Relaxed structures: amorphous As35Sb31Se21Te13

A learned potential made each cell by melting and quenching, and DFT then relaxed it at 0 K.

A cell of the glass, with its volume free (As35Sb31Se21Te13), relaxed in r2SCAN+rVV10:
100
Lattice="14.4896 0 0 0 14.4896 0 0 0 14.4896" pbc="T T T"
Te 11.333 0.254 0.272
As 6.207 8.066 0.408
Se 14.401 3.218 0.514
As 10.065 7.831 0.748
As 0.64 10.679 0.737
As 11.957 6.168 0.817
As 7.083 5.775 0.856
Sb 14.024 0.669 1.052
Sb 2.887 9.243 1.236
As 4.524 1.601 1.379
As 11.511 9.678 1.554
Te 4.722 11.404 1.709
Se 9.109 3.386 1.843
Sb 3.45 4.118 1.958
Sb 2.783 13.448 2.262
As 8.677 6.845 2.532
Sb 7.304 13.803 2.469
Sb 9.976 1.002 2.687
As 6.994 8.705 2.671
As 0.592 12.017 2.843
As 5.784 5.086 2.876
Se 1.13 6.767 3.03
As 11.782 5.605 3.224
Sb 9.747 10.634 3.334
Se 5.906 1.369 3.353
Sb 14.239 4.361 3.37
As 5.204 7.312 3.774
As 12.514 7.882 3.845
Te 12.656 1.81 3.908
Te 11.713 12.582 3.979
Se 2.084 1.892 4.349
Te 1.51 10.13 4.449
As 7.074 13.51 5.15
Sb 3.135 14.06 5.116
Te 10.381 8.585 5.235
Te 5.406 11.466 5.329
Sb 0.168 7.344 5.361
Se 9.018 1.783 5.58
Se 3.211 5.257 5.733
Se 8.308 5.623 5.666
Sb 11.213 3.321 5.83
Sb 6.994 3.403 5.92
As 6.445 7.182 5.947
Se 14.03 4.807 6.011
Se 0.651 13.518 5.97
As 10.786 13.495 6.259
As 8.726 12.117 6.395
Sb 2.169 3.025 6.691
As 1.045 11.312 6.785
As 13.182 10.323 6.876
As 5.135 5.417 7.144
Te 4.529 1.598 7.514
As 12.41 1.676 7.629
As 11.607 11.863 7.967
Sb 5.335 12.185 8.107
Se 4.04 8.983 8.217
As 7.738 13.374 8.348
Sb 6.534 9.641 8.438
As 10.29 1.115 8.738
As 10.944 4.782 8.749
Te 0.312 7.416 8.769
Sb 7.377 3.65 9.049
Se 7.777 6.454 9.083
As 12.901 9.171 9.103
Sb 3.9 6.616 9.214
Sb 13.292 3.619 9.251
Te 13.395 13.236 9.324
Sb 3.207 1.101 10
Se 1.745 11.087 9.97
As 9.778 3.147 10.117
Sb 8.639 11.893 10.514
Se 3.53 3.606 10.584
Sb 10.619 6.714 10.625
Se 7.236 1.353 10.74
As 5.45 14.291 10.661
As 6.067 6.778 10.778
Sb 11.351 14.423 10.886
Se 6.627 10.291 11.034
Sb 13.876 10.789 11.118
As 0.391 6.356 11.18
Sb 6.035 4.154 11.593
Te 12.798 2.194 11.654
Se 12.723 5.771 12.014
Sb 3.257 11.435 12.004
Se 11.098 9.578 12.058
Te 8.96 5.466 12.667
Sb 1.526 3.553 12.837
Te 0.474 8.386 12.843
As 8.19 13.266 12.81
Sb 3.282 8.692 12.914
Se 2.424 1.071 13.127
As 0.405 14.192 13.082
Sb 8.308 8.856 13.227
Sb 5.558 13.811 13.277
Sb 11.128 11.351 13.922
Se 3.467 4.942 13.978
Se 6.2 1.725 14.131
As 1.909 12.462 14.077
Sb 10.757 3.88 14.398
As 8.5 11.379 14.406

A cell of the glass, with its volume free (As35Sb31Se21Te13), relaxed in r2SCAN+rVV10:
100
Lattice="14.4056 0 0 0 14.4056 0 0 0 14.4056" pbc="T T T"
Sb 8.591 6.889 0.104
As 13.937 11.101 0.214
Te 5.823 8.287 0.328
As 14.069 4.135 0.758
Se 8.49 10.856 0.87
As 3.215 9.908 1.011
Sb 4.141 14.402 1.284
As 1.642 11.777 1.383
Se 13.322 14.155 1.359
Sb 3.819 6.179 1.708
As 12.096 6.35 1.663
Te 8.884 0.111 1.99
As 1.287 2.785 2.027
Te 5.053 2.558 2.089
As 0.39 7.835 2.158
As 13.32 9.875 2.281
As 11.428 2.813 2.395
As 8.083 4.778 2.522
Sb 10.04 12 2.604
Se 5.736 12.808 2.621
As 2.736 8.373 2.874
Sb 10.409 8.081 2.999
Sb 13.655 1.499 3.291
As 5.968 5.847 3.47
As 0.247 11.549 3.517
Te 1.959 4.76 3.621
As 11.771 4.898 3.672
Se 6.745 8.086 3.665
Se 2.739 0.182 3.994
As 9.966 1.53 3.964
As 7.872 2.895 4.174
As 9.508 5.87 4.208
Se 8.359 11.274 4.446
Sb 4.021 12.332 4.515
Sb 4.477 2.014 4.826
Sb 14.351 7.449 4.779
Se 11.888 8.094 5.171
As 6.721 0.543 5.411
As 0.713 9.993 5.446
Te 12.047 12.073 5.531
Se 0.713 2.743 5.977
Sb 3.232 9.525 6.19
Sb 6.615 8.046 6.329
Te 11.223 2.896 6.421
As 8.098 3.965 6.395
Sb 5.743 5.261 6.42
Sb 9.361 12.451 6.529
Te 5.417 13.094 6.829
Sb 13.498 0.885 6.944
Te 2.601 6.878 7.063
Se 9.087 8.34 7.078
As 7.126 1.944 7.493
Te 1.37 13.446 7.508
Sb 13.728 11.326 7.711
Sb 10.753 5.109 8.104
As 8.473 10.448 8.105
Sb 0.79 4.024 8.232
Sb 9.625 1.25 8.378
Se 13.281 5.803 8.415
As 3.209 10.762 8.591
Te 4.037 2.781 8.864
Se 12.017 13.186 8.928
Se 6.303 5.877 9.008
As 5.147 9.339 9.165
Se 13.767 2.082 9.314
Te 12.127 8.804 9.372
Sb 3.968 6.906 9.576
Se 9.955 3.382 9.939
Sb 10.289 10.971 10.018
As 1.893 9.281 10.109
Sb 1.885 0.279 10.161
Te 8.086 13.307 10.205
Se 4.053 13.302 10.624
As 2.851 3.946 10.914
Sb 5.376 1.135 10.997
Sb 13.99 10.324 10.984
Sb 12.387 14.282 11.328
As 5.324 10.007 11.542
Sb 8.07 7.04 11.64
Sb 13.992 4.244 11.715
Se 8.721 9.639 11.93
Te 11.795 6.045 11.981
As 2.908 10.44 12.035
As 0.343 13.261 11.974
Se 6.857 3.854 12.157
As 5.478 7.643 12.243
As 3.3 2.077 12.489
Se 9.541 1.429 12.579
As 8.924 13.514 12.722
Se 11.177 12.566 12.888
Sb 4.473 4.449 13.034
As 14.282 8.992 13.368
As 2.32 8.57 13.525
As 13.073 2.477 13.554
Se 1.165 5.251 13.622
Se 6.098 0.17 13.706
Sb 0.686 0.679 13.978
Sb 10.203 9.283 14.102
Sb 7.646 2.254 14.192
Sb 10.697 4.892 14.283

A cell of the glass, with its volume free (As35Sb31Se21Te13), relaxed in r2SCAN+rVV10:
100
Lattice="14.4235 0 0 0 14.4235 0 0 0 14.4235" pbc="T T T"
Te 7.742 0.167 0.075
Se 9.901 4.156 0.197
Se 3.903 1.63 0.531
As 0.225 10.439 0.513
As 5.138 7.271 0.767
Sb 11.153 1.053 1.13
As 7.518 10.717 1.133
Te 13.516 2.742 1.211
Sb 12.763 6.638 1.417
Sb 10.967 8.921 1.573
Sb 5.904 12.776 1.584
As 2.447 10.209 1.735
Se 12.437 13.331 1.876
Sb 6.408 2.699 2.305
Te 7.976 6.703 2.553
Se 1.882 13.877 2.603
Te 13.383 9.856 2.727
Se 4.58 4.471 2.795
Sb 6.281 9.017 2.828
Sb 2.822 2.137 2.896
Sb 9.315 11.529 3.043
Se 2.276 8.275 3.055
Sb 13.78 0.312 3.613
As 5.009 0.828 3.765
Te 12.155 5.202 3.88
Se 4.645 11.509 4.034
Se 8.163 13.746 4.132
Se 8.158 3.301 4.183
Sb 9.968 7.958 4.199
Te 11.208 1.557 4.6
Sb 6.558 5.288 4.825
As 8.282 9.905 4.856
Sb 2.759 13.487 5.029
Sb 14.312 6.388 5.347
Se 4.939 7.628 5.489
Se 0.894 11.598 5.466
Sb 3.173 9.557 5.611
Te 11.489 11.632 5.637
Se 1.34 1.353 5.884
As 13.577 13.244 5.902
As 5.95 1.518 5.951
As 12.939 8.641 5.998
Sb 6.276 12.093 6.198
Sb 9.826 13.937 6.243
As 12.604 2.414 6.718
Te 4.639 3.645 6.81
Se 8.191 6.168 6.805
As 10.937 4.139 7.306
As 4.838 14.196 7.282
Sb 6.551 8.357 7.505
Te 8.834 2.403 7.619
As 11.195 7.83 7.575
Se 2.049 7.922 7.566
As 13.708 5.154 7.673
As 14.421 8.933 7.987
Te 4.579 10.64 8.034
As 12.067 0.558 8.343
Se 8.305 12.554 8.311
Sb 2.174 1.735 8.361
Sb 10.415 10.224 8.645
As 14.124 11.364 8.639
Sb 1.719 4.618 8.763
Sb 6.669 4.737 8.775
Sb 6.73 0.019 9.215
Se 5.276 6.894 9.257
Sb 13.031 7.115 9.403
As 14.164 1.06 9.721
As 10.252 1.617 9.697
As 11.286 3.891 9.766
As 1.791 12.095 9.794
Se 8.663 8.941 10.094
Te 12.457 10.932 10.626
As 9.31 5.152 10.652
Se 5.761 12.664 10.845
Te 5.037 3.221 10.892
As 0.514 13.682 11.276
As 2.571 0.76 11.386
Te 0.733 4.67 11.382
As 0.58 8.844 11.381
As 2.598 7.319 11.602
Sb 13.248 2.566 11.842
Sb 10.686 7.012 12.033
As 3.938 9.445 11.969
As 1.877 10.865 11.976
Sb 9.192 13.649 12.239
Sb 8.707 3.253 12.461
Sb 7.966 9.972 12.549
Sb 4.888 14.315 12.675
Sb 6.34 7.015 12.813
Se 11.453 0.25 13.02
Se 10.118 11.359 13.039
As 2.235 2.463 13.221
Sb 6.135 4.175 13.307
As 11.854 5.167 13.656
As 14.243 8.289 13.699
As 0.198 1.208 13.785
As 8.781 7.711 13.766
As 1.908 6.972 14.017
Se 4.162 12.254 14.097
As 3.473 8.825 14.337

A cell of the glass, with its volume free (As35Sb31Se21Te13), relaxed in r2SCAN+rVV10:
100
Lattice="14.4033 0 0 0 14.4033 0 0 0 14.4033" pbc="T T T"
As 2.104 2.076 0.211
As 12.749 3.39 0.277
Sb 7.055 8.928 0.651
Sb 9.124 12.406 0.716
As 0.057 14.24 0.7
As 10.548 2.495 0.797
Se 10.042 9.865 0.798
Se 12.71 12.51 0.785
Se 1.639 10.983 0.932
As 6.022 2.635 1.052
Te 13.209 8.217 1.111
Sb 4.087 0.833 1.54
Se 6.713 12.148 1.72
Sb 2.096 8.46 1.883
As 9.321 4.208 2.153
Se 11.109 5.793 2.177
As 1.212 2.849 2.387
As 13.756 1.193 2.666
Sb 14.04 5.479 3.07
Sb 9.921 0.633 3.254
As 14.269 9.392 3.311
Te 7.399 7.044 3.446
Sb 4.435 9.503 3.395
As 7.169 0.6 3.512
Se 2.322 5.996 3.648
As 3.204 2.042 3.813
Sb 5.1 4.065 3.846
Sb 10.313 7.679 3.945
Te 9.912 11.191 3.944
As 0.741 14.011 4.042
Sb 7.172 11.139 4.218
Te 3.184 11.911 4.182
Sb 13.04 12.19 4.172
As 9.621 3.112 4.352
As 13.175 7.61 4.604
As 7.242 2.617 4.942
Se 13.341 3.712 4.946
As 6.786 13.631 5.519
Sb 1.58 10.113 5.695
As 4.598 8.281 5.771
Te 10.926 13.862 5.773
Sb 1.216 3.176 6.134
Sb 2.849 6.274 6.187
As 0.635 0.529 6.348
As 4.897 0.817 6.25
Te 10.08 6.136 6.282
Sb 7.251 7.168 6.3
Se 4.794 4.555 6.411
As 13.859 11.454 6.596
Se 8.227 9.623 6.761
As 14.143 7.71 6.883
Sb 8.254 0.793 7.249
Sb 2.912 13.651 7.205
Sb 12.406 1.397 7.394
As 12.476 9.53 7.404
Sb 12.835 5.448 7.82
Sb 3.523 9.575 7.855
Se 5.112 11.591 7.963
Se 5.93 1.269 8.376
Se 10.452 2.96 8.374
Se 0.415 3.777 8.565
Sb 7.193 10.159 9.137
Sb 10.703 12.25 9.102
Se 8.339 13.304 9.117
Se 6.073 7.797 9.153
Sb 0.077 12.567 9.231
Se 2.876 0.409 9.557
As 12.408 14.256 9.658
Te 0.827 8.637 9.823
As 13.14 10.233 9.777
Se 6.421 4.27 10.322
As 3.129 6.145 10.456
Sb 12.551 6.759 10.488
As 11.509 3.204 10.565
Sb 4.65 13.21 10.68
Te 9.678 9.007 10.841
Se 10.443 5.271 11.145
As 2.983 11.179 11.443
As 9.803 1.675 11.527
Sb 2.513 3.784 11.475
Sb 5.603 6.502 11.487
As 5.073 2.781 11.616
As 10.531 11.361 11.691
Te 0.949 12.75 12.03
Se 14.007 5.582 12.308
Sb 1.557 7.351 12.278
Te 6.69 10.446 12.47
As 8.393 12.447 12.497
Te 11.288 0.036 12.959
Se 4.378 14.045 13.191
As 9.045 3.148 13.334
As 13.518 1.469 13.392
Sb 10.379 7.89 13.454
As 5.187 4.166 13.678
Te 7.405 1.15 13.818
Sb 13.961 10.635 13.799
Sb 4.18 11.458 13.854
Se 8.12 6.779 13.989
As 2.792 4.407 14.102
Te 4.413 8.106 14.177

A cell of the glass, with its volume free (As35Sb31Se21Te13), relaxed in r2SCAN+rVV10:
100
Lattice="14.4754 0 0 0 14.4754 0 0 0 14.4754" pbc="T T T"
As 7.177 11.279 0.124
Sb 3.551 14.331 0.13
As 12.29 3.752 0.197
As 12.423 11.685 0.193
As 9.485 13.111 0.427
Se 10.205 8.931 0.629
As 11.797 14.042 0.629
Sb 0.488 11.732 0.917
Se 4.323 8.701 0.978
As 0.173 1.331 1.23
Se 3.883 4.694 1.203
As 0.036 3.804 1.407
As 7.814 0.085 1.543
Sb 7.8 3.475 1.638
Sb 0.921 7.424 1.717
Se 4.098 12.381 1.765
Sb 8.012 9.417 1.956
As 6.967 6.869 2.066
As 2.439 1.193 2.221
As 9.157 5.743 2.21
Te 9.676 1.635 2.599
Sb 12.637 7.681 2.663
Te 9.948 11.844 2.89
Se 12.96 10.215 3.237
Te 2.154 9.21 3.524
As 14.145 0.985 3.66
Se 6.06 3.154 3.659
As 1.546 13.9 3.757
Sb 7.588 13.105 3.852
Se 12.211 14.247 4.364
As 0.138 3.609 4.588
As 0.864 6.033 4.59
Se 11.26 3.616 4.74
Sb 2.832 3.188 4.817
Sb 4.441 6.818 4.814
Te 5.837 9.413 4.885
As 0.012 9.622 5.044
As 8.895 0.573 5.21
As 13.417 7.383 5.243
Se 4.742 13.749 5.256
Te 10.151 10.435 5.547
Sb 8.93 4.725 5.611
Sb 7.121 2.461 5.885
Sb 3.809 11.361 5.879
Sb 2.462 0.504 6.06
Sb 11.607 1.556 6.269
As 2.309 6.533 6.539
Se 14.263 2.128 6.63
Se 6.107 5.819 6.646
Sb 7.821 11.164 6.776
Se 2.871 4.284 7.26
As 1.344 12.216 7.43
Sb 9.765 7.622 7.596
Se 13.408 5.205 7.78
Te 8.353 13.944 7.849
Sb 6.8 8.024 7.86
Sb 13.396 13.306 7.896
Se 9.672 4.989 8.098
Sb 0.731 9.615 8.242
Se 4.765 11.566 8.321
Se 3.436 8.55 8.637
Te 12.486 10.752 8.55
Sb 5.561 14.068 8.557
Sb 0.345 3.612 9.21
As 8.933 10.887 9.432
Sb 13.374 6.965 9.711
Sb 2.091 12.859 9.941
As 10.3 2.039 10.035
Te 6.261 2.683 10.113
Se 14.318 14.24 10.145
As 4.16 5.965 10.356
Sb 9.618 8.441 10.411
Te 6.681 6.838 10.517
As 6.791 10.745 10.728
As 12.376 3.275 10.783
Sb 8.704 4.138 10.787
As 3.49 9.481 10.837
As 1.183 10.432 10.759
Se 0.793 5.64 10.864
Te 6.296 13.305 11.202
As 11.56 5.526 11.283
Se 11.844 8.905 11.836
As 4.849 4.051 11.868
Sb 12.59 11.423 11.922
Te 9.871 12.257 11.899
Te 2.598 2.699 12.199
As 3.211 7.36 12.19
Sb 9.465 1.015 12.413
As 8.268 10.244 12.673
As 11.991 0.317 12.779
As 13.322 2.388 12.874
Se 9.296 3.438 13.394
As 5.317 7.907 13.373
Se 1.487 13.26 13.429
As 12.333 5.994 13.617
Sb 1.85 4.835 14.043
Te 0.648 9.278 14.01
Sb 4.571 10.909 14.144
Sb 9.677 6.54 14.162
Sb 6.016 5.546 14.373

A cell of the glass, with its volume free (As35Sb31Se21Te13), relaxed in r2SCAN+rVV10:
100
Lattice="14.4569 0 0 0 14.4569 0 0 0 14.4569" pbc="T T T"
Te 13.83 12.811 0.062
Sb 8.573 2.62 0.534
Sb 4.699 3.825 0.645
Se 3.895 6.318 0.741
Sb 9.332 12.28 0.69
Se 8.485 9.599 0.828
Sb 6.383 12.52 1.054
Se 13.582 5.824 1.239
As 3.407 0.57 1.251
Te 10.72 0.46 1.692
Te 1.492 9.355 1.777
Sb 13.425 10.636 1.969
As 2.344 12.964 2.024
Sb 13.93 3.36 2.106
Sb 11.454 6.63 2.525
Te 6.571 0.46 2.552
Se 1.928 4.099 2.555
Se 5.557 8.879 2.771
Se 9.965 11.41 3.062
As 0.41 14.093 3.059
Sb 3.247 2.089 3.472
Se 5.905 4.841 3.673
Sb 0.615 7.427 3.685
Te 9.508 3.694 3.822
Sb 4.372 6.903 3.988
As 3.606 12.247 3.997
Se 12.702 8.471 4.053
As 13.952 12.149 4.228
Se 8.901 7.484 4.298
Sb 10.558 13.647 4.336
Se 13.397 3.613 4.666
As 11.532 5.065 4.756
Sb 7.114 9.311 4.838
Sb 7.663 13.661 4.845
As 1.388 0.853 4.928
As 1.636 11.097 4.957
Sb 7.819 5.374 5.437
As 1.811 8.571 5.845
As 3.286 13.963 5.774
Se 5.599 7.716 6.221
Te 7.435 1.654 6.267
As 1.744 6.01 6.576
Te 9.913 11.421 6.656
Sb 4.667 2.268 6.863
As 1.889 12.398 7.08
As 13.936 6.75 7.155
As 14.235 9.259 7.154
Te 11.001 1.127 7.278
Sb 10.637 7.605 7.522
Sb 13.119 13.722 7.64
Te 1.471 3.023 7.7
Te 10.536 4.748 7.734
Se 6.216 11.534 7.824
Se 5.641 4.38 8.127
Sb 3.763 10.731 8.198
Sb 8.747 14.272 8.517
As 11.597 11.683 8.573
As 2.059 0.625 8.716
Sb 3.273 6.355 8.742
Se 8.293 7.569 8.686
As 4.44 0.903 9.173
As 0.955 9.871 9.315
As 13.676 6.257 9.509
As 2.166 4.215 9.935
As 11.94 7.974 9.871
Sb 8.851 5.332 9.977
As 1.219 7.571 10.039
Sb 5.783 8.724 10.248
Se 10.279 12.909 10.268
As 13.53 13.918 10.301
Sb 4.658 3.279 10.422
Sb 6.405 12.456 10.402
As 11.623 1.057 10.534
Te 8.299 1.905 10.508
As 3.711 12.173 10.485
As 0.886 1.009 10.834
Se 12.6 3.294 10.812
As 9.484 9.79 11.12
As 13.838 10.842 11.202
As 10.921 6.313 11.375
Se 5.522 6.624 11.729
Sb 3.576 9.801 11.837
As 7.204 10.331 11.892
As 2.254 14.089 12.386
As 9.27 7.721 12.491
Sb 1.64 7.682 12.666
As 1.126 11.846 12.833
Sb 8.813 0.542 12.942
As 11.511 0.51 12.929
Se 13.889 8.999 12.853
Sb 11.068 11.187 12.892
Te 2.692 3.182 13.117
Te 5.667 13.835 13.226
Sb 12.413 2.985 13.379
Se 6.773 4.232 13.641
Se 10.272 4.338 13.972
Sb 6.049 7.494 14.189
Se 4.641 9.834 14.165
As 1.44 1.138 14.286
Sb 10.76 8.732 14.443
